Relaxed structures from a DFT study of Ta(NH)Cl3 adsorbed on N-terminated ε-TaN(10-11)

They can include metastable forms and reference structures, such as a clean host or a free molecule. Learned potentials proposed many of the starting structures, and made any amorphous part.

A slab (Cl3HN49Ta49), relaxed in rev-vdW-DF2 with the first 56 atoms held:
102
Lattice="10.7408 0 0 0 10.4199 0 0 0 25" pbc="T T F"
N 3.712 1.023 6
N 9.083 3.628 6
N 3.712 6.233 6
N 9.083 8.838 6
Ta 5.541 0 6.553
Ta 0.17 2.605 6.553
Ta 5.541 5.21 6.553
Ta 0.17 7.815 6.553
Ta 2.224 0 6.961
N 7.594 0.559 6.961
Ta 7.594 2.605 6.961
N 2.224 3.164 6.961
Ta 2.224 5.21 6.961
N 7.594 5.769 6.961
Ta 7.594 7.815 6.961
N 2.224 8.374 6.961
Ta 9.648 0 7.369
Ta 4.277 2.605 7.369
Ta 9.648 5.21 7.369
Ta 4.277 7.815 7.369
N 0.735 1.023 7.922
N 6.106 3.628 7.922
N 0.735 6.233 7.922
N 6.106 8.838 7.922
N 5.292 1.023 8.447
N 10.662 3.628 8.447
N 5.292 6.233 8.447
N 10.662 8.838 8.447
Ta 7.12 0 9
Ta 1.75 2.605 9
Ta 7.12 5.21 9
Ta 1.75 7.815 9
Ta 3.803 0 9.408
N 9.174 0.559 9.408
Ta 9.174 2.605 9.408
N 3.803 3.164 9.408
Ta 3.803 5.21 9.408
N 9.174 5.769 9.408
Ta 9.174 7.815 9.408
N 3.803 8.374 9.408
Ta 0.486 0 9.816
Ta 5.857 2.605 9.816
Ta 0.486 5.21 9.816
Ta 5.857 7.815 9.816
N 2.315 1.023 10.369
N 7.685 3.628 10.369
N 2.315 6.233 10.369
N 7.685 8.838 10.369
N 6.872 1.023 10.894
N 1.501 3.628 10.894
N 6.872 6.233 10.894
N 1.501 8.838 10.894
Ta 8.7 0 11.447
Ta 3.33 2.605 11.447
Ta 8.7 5.21 11.447
Ta 3.33 7.815 11.447
N 5.382 3.158 11.842
N 0.025 5.779 11.83
Ta 5.391 10.402 11.841
N 0.014 0.558 11.859
Ta 0.03 2.595 11.864
Ta 5.393 5.203 11.863
Ta 0.013 7.819 11.863
N 5.388 8.365 11.86
Ta 7.434 2.605 12.264
Ta 2.078 5.206 12.269
Ta 7.442 7.819 12.272
Ta 2.062 10.412 12.27
N 3.901 1.008 12.781
N 9.268 3.626 12.783
N 3.901 6.239 12.788
N 9.254 8.849 12.809
N 8.414 1.012 13.337
N 3.065 3.577 13.323
N 8.431 6.207 13.356
N 3.023 8.799 13.351
Ta 10.338 0.014 13.931
Ta 4.986 2.598 13.905
Ta 10.322 5.247 13.854
Ta 4.982 7.811 13.936
Ta 6.86 0.006 14.259
N 1.635 0.576 14.332
N 7.007 3.181 14.336
Ta 6.865 5.193 14.322
N 1.648 5.77 14.33
Ta 1.483 7.839 14.349
N 6.964 8.432 14.269
Ta 1.578 2.574 14.378
Ta 3.723 0.029 14.584
Ta 9.087 2.652 14.575
Ta 3.74 5.151 14.653
Ta 9.072 7.798 14.676
N 5.37 0.99 15.151
N 5.322 6.182 15.171
N 10.691 8.833 15.161
N 10.691 3.666 15.299
N 2.666 3.864 16.03
Ta 1.044 5.016 16.282
Cl 8.075 6.552 16.527
H 3.074 3.349 16.815
Cl 1.909 7.227 16.961
Cl 0.247 4.585 18.422

A slab (Cl3HN49Ta49), relaxed in rev-vdW-DF2 with the first 56 atoms held:
102
Lattice="10.7408 0 0 0 10.4199 0 0 0 25" pbc="T T F"
N 3.712 1.023 6
N 9.083 3.628 6
N 3.712 6.233 6
N 9.083 8.838 6
Ta 5.541 0 6.553
Ta 0.17 2.605 6.553
Ta 5.541 5.21 6.553
Ta 0.17 7.815 6.553
Ta 2.224 0 6.961
N 7.594 0.559 6.961
Ta 7.594 2.605 6.961
N 2.224 3.164 6.961
Ta 2.224 5.21 6.961
N 7.594 5.769 6.961
Ta 7.594 7.815 6.961
N 2.224 8.374 6.961
Ta 9.648 0 7.369
Ta 4.277 2.605 7.369
Ta 9.648 5.21 7.369
Ta 4.277 7.815 7.369
N 0.735 1.023 7.922
N 6.106 3.628 7.922
N 0.735 6.233 7.922
N 6.106 8.838 7.922
N 5.292 1.023 8.447
N 10.662 3.628 8.447
N 5.292 6.233 8.447
N 10.662 8.838 8.447
Ta 7.12 0 9
Ta 1.75 2.605 9
Ta 7.12 5.21 9
Ta 1.75 7.815 9
Ta 3.803 0 9.408
N 9.174 0.559 9.408
Ta 9.174 2.605 9.408
N 3.803 3.164 9.408
Ta 3.803 5.21 9.408
N 9.174 5.769 9.408
Ta 9.174 7.815 9.408
N 3.803 8.374 9.408
Ta 0.486 0 9.816
Ta 5.857 2.605 9.816
Ta 0.486 5.21 9.816
Ta 5.857 7.815 9.816
N 2.315 1.023 10.369
N 7.685 3.628 10.369
N 2.315 6.233 10.369
N 7.685 8.838 10.369
N 6.872 1.023 10.894
N 1.501 3.628 10.894
N 6.872 6.233 10.894
N 1.501 8.838 10.894
Ta 8.7 0 11.447
Ta 3.33 2.605 11.447
Ta 8.7 5.21 11.447
Ta 3.33 7.815 11.447
Ta 5.398 5.187 11.849
N 0.015 5.764 11.85
N 5.375 8.366 11.842
N 0.011 0.561 11.851
Ta 0.026 2.598 11.861
N 5.389 3.146 11.859
Ta 0.03 7.802 11.853
Ta 5.379 10.409 11.853
Ta 7.452 2.615 12.273
Ta 2.076 5.218 12.262
Ta 7.427 7.807 12.255
Ta 2.064 10.405 12.3
N 3.884 1.018 12.818
N 9.279 3.626 12.806
N 3.916 6.225 12.782
N 9.261 8.826 12.78
N 3.064 3.613 13.314
N 8.421 6.215 13.329
N 8.391 1.005 13.363
N 3.05 8.799 13.393
Ta 5.005 2.608 13.931
Ta 10.36 5.231 13.922
Ta 4.986 7.808 13.914
Ta 10.254 10.419 13.886
Ta 6.843 10.375 14.237
Ta 1.521 2.661 14.267
N 7.026 3.21 14.324
Ta 6.869 5.218 14.27
N 1.675 5.736 14.324
N 6.994 8.354 14.325
N 1.561 0.614 14.384
Ta 1.566 7.771 14.373
Ta 3.723 5.234 14.595
Ta 9.064 7.828 14.571
Ta 3.696 0.021 14.706
Ta 9.104 2.643 14.657
N 5.429 0.979 15.122
N 0.044 3.641 15.126
N 5.367 6.189 15.16
N 10.701 8.81 15.245
N 10.021 1.024 15.806
Ta 0.913 10.171 16.303
H 9.285 0.735 16.475
Cl 2.041 7.738 16.855
Cl 3.156 0.467 17.095
Cl 0.092 10.166 18.503

A slab (Cl3HN49Ta49), relaxed in rev-vdW-DF2 with the first 56 atoms held:
102
Lattice="10.7408 0 0 0 10.4199 0 0 0 25" pbc="T T F"
N 3.712 1.023 6
N 9.083 3.628 6
N 3.712 6.233 6
N 9.083 8.838 6
Ta 5.541 0 6.553
Ta 0.17 2.605 6.553
Ta 5.541 5.21 6.553
Ta 0.17 7.815 6.553
Ta 2.224 0 6.961
N 7.594 0.559 6.961
Ta 7.594 2.605 6.961
N 2.224 3.164 6.961
Ta 2.224 5.21 6.961
N 7.594 5.769 6.961
Ta 7.594 7.815 6.961
N 2.224 8.374 6.961
Ta 9.648 0 7.369
Ta 4.277 2.605 7.369
Ta 9.648 5.21 7.369
Ta 4.277 7.815 7.369
N 0.735 1.023 7.922
N 6.106 3.628 7.922
N 0.735 6.233 7.922
N 6.106 8.838 7.922
N 5.292 1.023 8.447
N 10.662 3.628 8.447
N 5.292 6.233 8.447
N 10.662 8.838 8.447
Ta 7.12 0 9
Ta 1.75 2.605 9
Ta 7.12 5.21 9
Ta 1.75 7.815 9
Ta 3.803 0 9.408
N 9.174 0.559 9.408
Ta 9.174 2.605 9.408
N 3.803 3.164 9.408
Ta 3.803 5.21 9.408
N 9.174 5.769 9.408
Ta 9.174 7.815 9.408
N 3.803 8.374 9.408
Ta 0.486 0 9.816
Ta 5.857 2.605 9.816
Ta 0.486 5.21 9.816
Ta 5.857 7.815 9.816
N 2.315 1.023 10.369
N 7.685 3.628 10.369
N 2.315 6.233 10.369
N 7.685 8.838 10.369
N 6.872 1.023 10.894
N 1.501 3.628 10.894
N 6.872 6.233 10.894
N 1.501 8.838 10.894
Ta 8.7 0 11.447
Ta 3.33 2.605 11.447
Ta 8.7 5.21 11.447
Ta 3.33 7.815 11.447
Ta 0.029 2.585 11.848
N 5.384 3.152 11.849
N 0.004 5.76 11.841
N 0.02 0.544 11.854
Ta 5.402 5.192 11.86
Ta 0.008 7.807 11.859
N 5.377 8.379 11.85
Ta 5.398 10.416 11.864
Ta 2.077 0.01 12.272
Ta 7.443 2.6 12.262
Ta 2.061 5.204 12.264
Ta 7.427 7.81 12.289
N 3.907 1.019 12.803
N 9.281 3.62 12.779
N 3.893 6.224 12.784
N 9.256 8.838 12.814
N 8.434 1.001 13.317
N 3.056 3.615 13.338
N 8.441 6.198 13.407
N 3.008 8.817 13.365
Ta 10.369 0.001 13.918
Ta 4.981 2.614 13.927
Ta 10.367 5.19 13.898
Ta 4.875 7.813 13.881
Ta 6.918 0.05 14.318
N 1.649 0.598 14.324
Ta 1.509 2.607 14.271
N 7.028 3.156 14.32
Ta 6.901 5.143 14.283
N 1.635 5.758 14.333
Ta 1.462 7.775 14.251
N 6.925 8.415 14.316
Ta 9.113 2.613 14.58
Ta 3.734 5.232 14.586
Ta 3.718 0.045 14.655
Ta 9.028 7.854 14.707
N 5.401 1.03 15.142
N 0.014 8.785 15.148
N 0.004 3.585 15.157
N 5.412 6.205 15.291
N 4.547 8.85 15.817
Ta 6.252 7.76 16.271
H 3.771 8.486 16.4
Cl 8.276 6.092 16.561
Cl 8.047 9.418 16.809
Cl 5.516 7.455 18.481

A slab (Cl3HN49Ta49), relaxed in rev-vdW-DF2 with the first 56 atoms held:
102
Lattice="10.7408 0 0 0 10.4199 0 0 0 25" pbc="T T F"
N 3.712 1.023 6
N 9.083 3.628 6
N 3.712 6.233 6
N 9.083 8.838 6
Ta 5.541 0 6.553
Ta 0.17 2.605 6.553
Ta 5.541 5.21 6.553
Ta 0.17 7.815 6.553
Ta 2.224 0 6.961
N 7.594 0.559 6.961
Ta 7.594 2.605 6.961
N 2.224 3.164 6.961
Ta 2.224 5.21 6.961
N 7.594 5.769 6.961
Ta 7.594 7.815 6.961
N 2.224 8.374 6.961
Ta 9.648 0 7.369
Ta 4.277 2.605 7.369
Ta 9.648 5.21 7.369
Ta 4.277 7.815 7.369
N 0.735 1.023 7.922
N 6.106 3.628 7.922
N 0.735 6.233 7.922
N 6.106 8.838 7.922
N 5.292 1.023 8.447
N 10.662 3.628 8.447
N 5.292 6.233 8.447
N 10.662 8.838 8.447
Ta 7.12 0 9
Ta 1.75 2.605 9
Ta 7.12 5.21 9
Ta 1.75 7.815 9
Ta 3.803 0 9.408
N 9.174 0.559 9.408
Ta 9.174 2.605 9.408
N 3.803 3.164 9.408
Ta 3.803 5.21 9.408
N 9.174 5.769 9.408
Ta 9.174 7.815 9.408
N 3.803 8.374 9.408
Ta 0.486 0 9.816
Ta 5.857 2.605 9.816
Ta 0.486 5.21 9.816
Ta 5.857 7.815 9.816
N 2.315 1.023 10.369
N 7.685 3.628 10.369
N 2.315 6.233 10.369
N 7.685 8.838 10.369
N 6.872 1.023 10.894
N 1.501 3.628 10.894
N 6.872 6.233 10.894
N 1.501 8.838 10.894
Ta 8.7 0 11.447
Ta 3.33 2.605 11.447
Ta 8.7 5.21 11.447
Ta 3.33 7.815 11.447
N 0.021 0.571 11.812
Ta 5.386 5.204 11.848
Ta 0.011 2.606 11.861
N 5.385 3.162 11.861
N 0.012 5.761 11.866
Ta 0.021 7.804 11.866
N 5.382 8.378 11.857
Ta 5.392 10.416 11.852
Ta 2.083 10.408 12.249
Ta 7.444 2.615 12.279
Ta 2.062 5.208 12.268
Ta 7.438 7.815 12.268
N 3.917 1.021 12.797
N 9.255 3.633 12.82
N 3.896 6.232 12.792
N 9.269 8.835 12.798
N 8.432 0.984 13.312
N 3.031 3.603 13.345
N 8.421 6.211 13.37
N 3.028 8.796 13.352
Ta 10.364 10.419 13.842
Ta 10.357 5.18 13.942
Ta 4.964 7.852 13.927
Ta 4.985 2.625 13.951
N 1.645 0.572 14.253
Ta 1.49 2.58 14.277
N 6.976 3.235 14.289
Ta 6.838 5.226 14.256
N 1.619 5.817 14.318
Ta 1.451 7.835 14.298
N 6.971 8.421 14.279
Ta 6.944 0.018 14.406
Ta 3.732 0.045 14.61
Ta 3.712 5.256 14.596
Ta 9.076 2.458 14.68
Ta 9.024 7.856 14.661
N 5.341 1.003 15.185
N 10.725 3.533 15.155
N 5.349 6.206 15.155
N 10.727 8.904 15.261
N 8.101 1.169 16.047
Ta 9.55 10.232 16.612
H 7.454 1.517 16.768
Cl 8.505 8.026 17.074
Cl 0.882 0.684 17.307
Cl 8.739 0.302 18.793

A slab (Cl3HN49Ta49), relaxed in rev-vdW-DF2 with the first 56 atoms held:
102
Lattice="10.7408 0 0 0 10.4199 0 0 0 25" pbc="T T F"
N 3.712 1.023 6
N 9.083 3.628 6
N 3.712 6.233 6
N 9.083 8.838 6
Ta 5.541 0 6.553
Ta 0.17 2.605 6.553
Ta 5.541 5.21 6.553
Ta 0.17 7.815 6.553
Ta 2.224 0 6.961
N 7.594 0.559 6.961
Ta 7.594 2.605 6.961
N 2.224 3.164 6.961
Ta 2.224 5.21 6.961
N 7.594 5.769 6.961
Ta 7.594 7.815 6.961
N 2.224 8.374 6.961
Ta 9.648 0 7.369
Ta 4.277 2.605 7.369
Ta 9.648 5.21 7.369
Ta 4.277 7.815 7.369
N 0.735 1.023 7.922
N 6.106 3.628 7.922
N 0.735 6.233 7.922
N 6.106 8.838 7.922
N 5.292 1.023 8.447
N 10.662 3.628 8.447
N 5.292 6.233 8.447
N 10.662 8.838 8.447
Ta 7.12 0 9
Ta 1.75 2.605 9
Ta 7.12 5.21 9
Ta 1.75 7.815 9
Ta 3.803 0 9.408
N 9.174 0.559 9.408
Ta 9.174 2.605 9.408
N 3.803 3.164 9.408
Ta 3.803 5.21 9.408
N 9.174 5.769 9.408
Ta 9.174 7.815 9.408
N 3.803 8.374 9.408
Ta 0.486 0 9.816
Ta 5.857 2.605 9.816
Ta 0.486 5.21 9.816
Ta 5.857 7.815 9.816
N 2.315 1.023 10.369
N 7.685 3.628 10.369
N 2.315 6.233 10.369
N 7.685 8.838 10.369
N 6.872 1.023 10.894
N 1.501 3.628 10.894
N 6.872 6.233 10.894
N 1.501 8.838 10.894
Ta 8.7 0 11.447
Ta 3.33 2.605 11.447
Ta 8.7 5.21 11.447
Ta 3.33 7.815 11.447
N 0.007 0.564 11.85
Ta 5.399 5.19 11.848
N 0.014 5.757 11.849
N 5.375 8.365 11.841
Ta 0.027 2.602 11.864
N 5.39 3.15 11.854
Ta 0.032 7.797 11.86
Ta 5.378 10.412 11.86
Ta 7.447 2.615 12.272
Ta 2.072 5.205 12.262
Ta 7.432 7.809 12.264
Ta 2.056 10.415 12.289
N 3.886 1.023 12.813
N 9.277 3.624 12.803
N 3.911 6.226 12.779
N 9.264 8.829 12.783
N 3.063 3.606 13.318
N 8.426 6.22 13.338
N 8.378 1.002 13.366
N 3.071 8.803 13.407
Ta 4.998 2.606 13.918
Ta 10.352 5.219 13.927
Ta 4.997 7.796 13.898
Ta 10.245 10.418 13.881
N 1.555 0.599 14.315
Ta 1.548 2.656 14.319
N 7.019 3.203 14.324
Ta 6.879 5.212 14.271
N 1.658 5.762 14.32
Ta 1.529 7.749 14.284
N 7.006 8.363 14.333
Ta 6.832 10.38 14.252
Ta 3.742 5.218 14.58
Ta 9.104 7.838 14.586
Ta 3.657 0.039 14.707
Ta 9.088 2.651 14.655
N 5.382 0.97 15.149
N 0.03 3.636 15.142
N 5.374 6.191 15.157
N 0.042 8.812 15.292
N 9.918 1.037 15.816
Ta 0.882 10.369 16.271
H 9.143 0.672 16.399
Cl 2.912 8.71 16.567
Cl 2.663 1.626 16.803
Cl 0.147 10.066 18.481
